Relaxed surfaces of ZnGa2SiAs4 (I-42m)

Miller indices refer to the conventional cell with roughly a = 5.6 Å, c = 11.0 Å. A slab's termination, or an adsorbate's site, needn't be the most stable one. Unless it was free, the lattice is the bulk crystal's, which may come from another functional.

A (110) slab (12 As, 6 Ga, 3 Si and 3 Zn atoms), relaxed in r2SCAN+rVV10 with the first 8 atoms held:
24
Lattice="6.8194 0 0 -2.1924 6.4574 0 0 0 23.9197" pbc="T T F"
Si 0 0 10.942
As 0.029 2.361 10.942
Zn 2.314 3.229 10.942
As 2.401 5.67 10.942
Ga 3.41 0 12.928
Ga -1.096 3.229 12.928
As -1.094 5.67 12.878
As 3.412 2.442 12.978
As -0.023 2.574 6.751
As 2.182 5.652 6.751
Zn 6.491 0.235 7.393
Si 1.979 3.468 7.435
As 3.442 2.42 8.886
Ga -1.059 3.221 8.901
Ga 1.237 6.424 8.901
As -1.079 5.659 9.028
As 0.095 2.396 14.911
Si 2.309 3.232 14.935
As 2.388 5.597 14.911
Zn -2.093 6.386 15.048
Ga 3.024 0.141 16.459
Ga 5.466 3.549 16.459
As 3.28 2.536 16.965
As -1.217 5.758 17.307

A (102) slab (24 As, 12 Ga, 6 Si and 6 Zn atoms), relaxed in r2SCAN+rVV10:
48
Lattice="5.6172 0 0 0 15.7836 0 0 0 23.9025" pbc="T T F"
As 4.079 2.005 6.659
As 4.23 6.005 6.717
As 4.218 9.762 6.852
As 4.027 13.759 6.874
Zn 5.272 0.026 7.39
Ga 5.273 3.914 7.43
Si 5.317 7.836 7.527
Ga 5.329 11.843 7.521
Ga 2.98 1.919 8.833
Zn 2.934 5.863 8.878
Ga 2.866 9.84 8.947
Si 2.912 13.804 8.928
As 1.528 15.718 8.949
As 1.487 3.894 9.038
As 1.476 7.833 9.002
As 1.543 11.869 9.06
As 4.326 1.97 10.915
As 4.345 5.801 10.907
As 4.249 13.774 10.9
Si 0.11 3.877 10.976
Ga 0.076 7.833 11.049
As 4.255 9.805 10.98
Zn 0.071 11.795 11.031
Ga 0.108 15.736 10.958
Zn 2.879 1.884 12.871
As 1.447 3.875 12.923
Ga 2.885 5.847 12.854
Si 2.919 9.803 12.926
Ga 2.916 13.728 12.945
As 1.537 7.879 12.995
As 1.517 11.71 12.987
As 1.441 15.69 13.002
As 4.351 1.811 14.843
As 4.284 5.847 14.9
As 4.295 9.786 14.865
Ga 0.058 3.84 14.955
Zn 0.126 7.817 15.024
As 4.337 13.746 14.954
Si 0.103 15.659 14.975
Ga 0.171 11.761 15.07
Ga 2.52 1.837 16.381
Si 2.509 5.844 16.375
Ga 2.464 9.766 16.473
Zn 2.463 13.653 16.512
As 1.219 15.704 17.029
As 1.41 3.918 17.05
As 1.422 7.675 17.186
As 1.27 11.675 17.244

A (211) slab (20 As, 10 Ga, 5 Si and 5 Zn atoms), relaxed in r2SCAN+rVV10 with the first 14 atoms held:
40
Lattice="6.8194 0 0 -0.1212 10.4688 0 0 0 25.8301" pbc="T T F"
As 2.222 2.283 10.974
Ga 3.289 8.208 11.257
As 0.977 8.955 11.51
Si 2.192 4.468 11.87
As -0.034 5.196 12.169
Ga 1.096 0.727 12.482
As 5.604 1.436 12.827
Zn 6.698 7.455 13.095
As 4.414 8.258 13.424
Ga 5.602 3.714 13.707
As 3.291 4.461 13.96
Si 4.385 10.442 14.32
As 2.28 0.701 14.619
Ga 3.289 6.701 14.932
As 2.145 3.698 7.094
As 0.851 10.394 7.716
Si 3.911 2.47 7.762
Ga 3.323 0.118 8.092
As 6.586 6.846 8.234
Zn 1.872 5.698 8.474
Ga 1.055 2.167 8.747
As 5.646 3.088 9.121
Si 0.018 8.894 9.353
As 4.595 9.641 9.774
Ga 5.686 5.39 9.969
As 3.322 5.934 10.389
Zn 4.528 1.482 10.67
As 0.995 7.453 15.156
Zn 2.303 2.928 15.658
As -0.007 3.805 15.898
Ga 1.043 9.614 16.275
As 5.591 0.043 16.438
Si 0.006 6.049 16.721
Ga 5.167 2.423 17
As 4.606 6.737 17.038
Zn 3.916 9.009 17.58
As 3.094 2.815 18.044
Ga 3.056 5.197 18.019
As 1.745 9.01 18.563
As 1.157 6.552 18.756

A (101) slab (24 As, 12 Ga, 6 Si and 6 Zn atoms), relaxed in r2SCAN+rVV10 with the first 22 atoms held:
48
Lattice="6.8194 0 0 -2.1924 10.2374 0 0 0 28.9723" pbc="T T F"
As -0.029 1.593 11.307
As 2.284 6.712 11.307
Zn 4.506 1.046 11.981
Zn 0 6.164 11.981
As 3.408 3.122 12.654
As -1.098 8.24 12.654
Ga 1.096 2.587 13.233
Ga 3.41 7.705 13.233
As -0.087 4.624 13.876
As 2.226 9.743 13.876
Si 4.506 4.128 14.486
Si 0 9.247 14.486
As 1.094 1.008 15.097
As 3.408 6.127 15.097
Ga 5.602 0.55 15.739
Ga 1.096 5.669 15.739
As 4.476 2.639 16.318
As -0.029 7.757 16.318
Zn 2.192 2.091 16.992
Zn 4.506 7.21 16.992
As 1.094 4.167 17.665
As 3.408 9.286 17.665
As 1.434 7.291 7.403
As 5.691 2.429 7.487
Zn 6.409 0.255 7.776
Ga -0.532 6.744 8.527
As 2.193 3.734 8.644
Ga 3.644 1.822 8.698
As 4.573 8.506 8.909
Si 2.267 8.072 9.378
Si 0.068 3.072 9.457
As 5.709 5.029 10.106
As 1.24 10.126 10.1
Ga 3.333 4.606 10.661
Ga -1.092 9.75 10.74
Ga 1.092 8.798 18.204
Ga 5.643 3.554 18.32
As 4.344 5.612 18.836
As 2.078 0.548 18.92
Si 6.631 0.135 19.514
Si 2.144 5.009 19.602
As 0.985 7.069 20.012
As 5.701 2.145 20.344
Ga 3.274 2.096 20.371
Ga -1.405 7.062 20.385
Zn 2.587 8.185 21.254
As 2.132 3.828 21.518
As 4.706 9.07 21.542
